Relaxed crystal structures

Mg2TiRh5B2 (P4/mbm), relaxed in r2SCAN:
{"group": "P4/mbm", "cell": {"a": 9.383, "c": 2.94}, "sites": [["Mg", "4g", 0.1765, 0.6765, 0], ["Ti", "2a", 0, 0, 0], ["Rh", "2c", 0, 0.5, 0.5], ["Rh", "8j", 0.0708, 0.2164, 0.5], ["B", "4g", 0.3763, 0.8763, 0]]}

Ti3Co5B2 (P4/mbm), no spin, relaxed in r2SCAN:
{"group": "P4/mbm", "cell": {"a": 8.353, "c": 3.047}, "sites": [["Ti", "4g", 0.1742, 0.6742, 0], ["Ti", "2a", 0, 0, 0], ["Co", "2c", 0, 0.5, 0.5], ["Co", "8j", 0.0709, 0.2204, 0.5], ["B", "4g", 0.3794, 0.8794, 0]]}

Ti4SiB (P4/nbm), relaxed in r2SCAN:
{"group": "P4/nbm", "origin": 1, "cell": {"a": 5.959, "c": 4.733}, "sites": [["Ti", "8m", 0.1576, 0.6576, 0.2324], ["B", "2a", 0, 0, 0], ["Si", "2b", 0, 0, 0.5]]}

Ti4BeB (P4/nbm), relaxed in r2SCAN:
{"group": "P4/nbm", "origin": 1, "cell": {"a": 5.744, "c": 4.918}, "sites": [["Ti", "8m", 0.1629, 0.6629, 0.2301], ["B", "2a", 0, 0, 0], ["Be", "2b", 0, 0, 0.5]]}

Ta4BeB (P4/nbm), relaxed in r2SCAN:
{"group": "P4/nbm", "origin": 1, "cell": {"a": 5.903, "c": 4.857}, "sites": [["Ta", "8m", 0.1637, 0.6637, 0.2471], ["B", "2a", 0, 0, 0], ["Be", "2b", 0, 0, 0.5]]}

TiMo3BeB (Aem2), relaxed in r2SCAN:
{"group": "Aem2", "cell": {"a": 4.705, "b": 8.051, "c": 7.966}, "sites": [["Ti", "4c", 0.2488, 0.25, 0.417], ["Mo", "4c", 0.2436, 0.25, 0.0815], ["Mo", "8d", 0.2453, 0.5847, 0.2544], ["B", "4a", 0, 0, 0.0036], ["Be", "4b", 0.5, 0, 0.0048]]}

Ti3Co3SiB2 (P-62m), relaxed in r2SCAN:
{"group": "P-62m", "cell": {"a": 5.799, "c": 3.397}, "sites": [["Co", "3g", 0.255, 0, 0.5], ["Ti", "3f", 0.5584, 0, 0], ["B", "2d", "1/3", "2/3", 0.5], ["Si", "1a", 0, 0, 0]]}

TiTa3SiB (Aem2), relaxed in r2SCAN:
{"group": "Aem2", "cell": {"a": 4.868, "b": 8.52, "c": 8.444}, "sites": [["Ti", "4c", 0.2401, 0.25, 0.412], ["Ta", "4c", 0.238, 0.25, 0.0852], ["Ta", "8d", 0.2382, 0.5888, 0.2479], ["B", "4a", 0, 0, -0.0021], ["Si", "4b", 0.5, 0, -0.003]]}

TiCoB (P-62m), relaxed in PBEsol:
{"group": "P-62m", "cell": {"a": 5.752, "c": 3.132}, "sites": [["Co", "3g", 0.242, 0, 0.5], ["Ti", "3f", 0.5838, 0, 0], ["B", "2d", "1/3", "2/3", 0.5], ["B", "1a", 0, 0, 0]]}

Ti2VCo3B3 (Amm2), relaxed in r2SCAN:
{"group": "Amm2", "cell": {"a": 2.995, "b": 10.151, "c": 5.904}, "sites": [["V", "2a", 0, 0, 0.584], ["Ti", "4d", 0, 0.296, 0.7027], ["Co", "2b", 0.5, 0, 0.2429], ["Co", "4e", 0.5, 0.1253, 0.8724], ["B", "4e", 0.5, 0.3402, 0.0014], ["B", "2a", 0, 0, -0.0151]]}

TiV2Co3B3 (Amm2), relaxed in r2SCAN:
{"group": "Amm2", "cell": {"a": 2.975, "b": 10.123, "c": 5.79}, "sites": [["Ti", "2a", 0, 0, 0.597], ["V", "4d", 0, 0.2941, 0.7115], ["Co", "2b", 0.5, 0, 0.2568], ["Co", "4e", 0.5, 0.1246, 0.8821], ["B", "4e", 0.5, 0.3273, 0.0033], ["B", "2a", 0, 0, 0.0132]]}

TiTa3BeB (Aem2), relaxed in r2SCAN:
{"group": "Aem2", "cell": {"a": 4.818, "b": 8.348, "c": 8.293}, "sites": [["Ti", "4c", 0.2457, 0.25, 0.412], ["Ta", "4c", 0.2453, 0.25, 0.0869], ["Ta", "8d", 0.2456, 0.5885, 0.2493], ["B", "4a", 0, 0, 0.0004], ["Be", "4b", 0.5, 0, -0.0002]]}

TiTa5Be2B (Fmm2), relaxed in r2SCAN:
{"group": "Fmm2", "cell": {"a": 14.543, "b": 8.395, "c": 8.358}, "sites": [["Ti", "8d", 0.1689, 0, 0.412], ["Ta", "8d", 0.1695, 0, 0.0883], ["Ta", "16e", 0.1689, 0.3384, 0.2505], ["Ta", "4a", 0, 0, 0.9113], ["Ta", "4a", 0, 0, 0.5884], ["Ta", "8c", 0, 0.3398, 0.7494], ["B", "8b", 0.25, 0.25, 0.0013], ["Be", "16e", 0.0851, 0.2505, 0.0003]]}
